Relaxed surfaces of SnRh3Al2 (P4/mmm)

Miller indices refer to the conventional cell with roughly a = 3.0 Å, c = 9.6 Å. A slab's termination, or an adsorbate's site, needn't be the most stable one. Unless it was free, the lattice is the bulk crystal's, which may come from another functional.

A (001) slab (4 Al, 6 Rh and 2 Sn atoms), relaxed in RPBE:
12
Lattice="4.2724 0 0 0 4.2724 0 0 0 24.2898" pbc="T T F"
Sn 0 0 7.528
Rh 2.136 0 9.156
Rh 0 2.136 9.156
Al 2.136 2.136 10.523
Al 0 0 10.67
Rh 2.136 0 12.145
Rh 0 2.136 12.145
Al 2.136 2.136 13.62
Al 0 0 13.767
Rh 2.136 0 15.133
Rh 0 2.136 15.133
Sn 2.136 2.136 16.762

A (001) slab with CO added as an adsorbate (8 Al, 1 C, 1 O, 12 Rh and 4 Sn atoms), relaxed in RPBE with the first 18 atoms held:
26
Lattice="4.2724 4.2724 0 -4.2724 4.2724 0 0 0 24.2898" pbc="T T F"
Sn 0 0 6.278
Sn 0 4.272 6.278
Rh 0 2.136 7.906
Rh -2.136 4.272 7.906
Rh 2.136 4.272 7.906
Rh 0 6.409 7.906
Al -2.136 2.136 9.273
Al 2.136 2.136 9.273
Al 0 0 9.42
Al 0 4.272 9.42
Rh 0 2.136 10.895
Rh -2.136 4.272 10.895
Rh 2.136 4.272 10.895
Rh 0 6.409 10.895
Al -2.136 2.136 12.37
Al 2.136 2.136 12.37
Al 0 0 12.517
Al 0 4.272 12.517
Rh 0 2.136 13.884
Rh -2.136 4.272 13.884
Rh 2.136 4.273 13.884
Rh 0 6.409 13.884
Sn 2.138 2.138 15.512
Sn 2.135 6.408 15.515
C 2.348 2.348 19.749
O 1.687 1.687 20.404

A (001) slab with CO added as an adsorbate (8 Al, 1 C, 1 O, 12 Rh and 4 Sn atoms), relaxed in RPBE with the first 18 atoms held:
26
Lattice="4.2724 4.2724 0 -4.2724 4.2724 0 0 0 24.2898" pbc="T T F"
Sn 0 0 6.278
Sn 0 4.272 6.278
Rh 0 2.136 7.906
Rh -2.136 4.272 7.906
Rh 2.136 4.272 7.906
Rh 0 6.409 7.906
Al -2.136 2.136 9.273
Al 2.136 2.136 9.273
Al 0 0 9.42
Al 0 4.272 9.42
Rh 0 2.136 10.895
Rh -2.136 4.272 10.895
Rh 2.136 4.272 10.895
Rh 0 6.409 10.895
Al -2.136 2.136 12.37
Al 2.136 2.136 12.37
Al 0 0 12.517
Al 0 4.272 12.517
Rh 0.001 2.156 13.846
Rh -2.116 4.274 13.846
Rh 2.21 4.198 14.02
Rh -0.075 6.484 14.02
C 3.466 3.465 15.478
Sn -2.077 2.196 15.579
Sn -2.635 5.909 15.888
O 3.806 3.806 16.583

A (001) slab with CO added as an adsorbate (8 Al, 1 C, 1 O, 12 Rh and 4 Sn atoms), relaxed in RPBE with the first 18 atoms held:
26
Lattice="4.2724 4.2724 0 -4.2724 4.2724 0 0 0 24.2898" pbc="T T F"
Sn 0 0 6.278
Sn 0 4.272 6.278
Rh 0 2.136 7.906
Rh -2.136 4.272 7.906
Rh 2.136 4.272 7.906
Rh 0 6.409 7.906
Al -2.136 2.136 9.273
Al 2.136 2.136 9.273
Al 0 0 9.42
Al 0 4.272 9.42
Rh 0 2.136 10.895
Rh -2.136 4.272 10.895
Rh 2.136 4.272 10.895
Rh 0 6.409 10.895
Al -2.136 2.136 12.37
Al 2.136 2.136 12.37
Al 0 0 12.517
Al 0 4.272 12.517
Rh 2.121 4.272 13.804
Rh 0.012 2.168 13.881
Rh 0.012 6.376 13.881
Rh -2.25 4.272 14.125
Sn 2.301 2.439 15.668
Sn 2.301 6.106 15.668
C -3.092 4.272 15.815
O -3.605 4.272 16.877

A (001) slab (8 Al, 12 Rh and 4 Sn atoms), relaxed in RPBE with the first 18 atoms held:
24
Lattice="4.2724 4.2724 0 -4.2724 4.2724 0 0 0 24.2898" pbc="T T F"
Sn 0 0 6.278
Sn 0 4.272 6.278
Rh 0 2.136 7.906
Rh -2.136 4.272 7.906
Rh 2.136 4.272 7.906
Rh 0 6.409 7.906
Al -2.136 2.136 9.273
Al 2.136 2.136 9.273
Al 0 0 9.42
Al 0 4.272 9.42
Rh 0 2.136 10.895
Rh -2.136 4.272 10.895
Rh 2.136 4.272 10.895
Rh 0 6.409 10.895
Al -2.136 2.136 12.37
Al 2.136 2.136 12.37
Al 0 0 12.517
Al 0 4.272 12.517
Rh 0 2.136 13.884
Rh -2.136 4.273 13.884
Rh 2.136 4.272 13.883
Rh -0.001 6.409 13.883
Sn -2.136 2.136 15.513
Sn -2.134 6.41 15.512
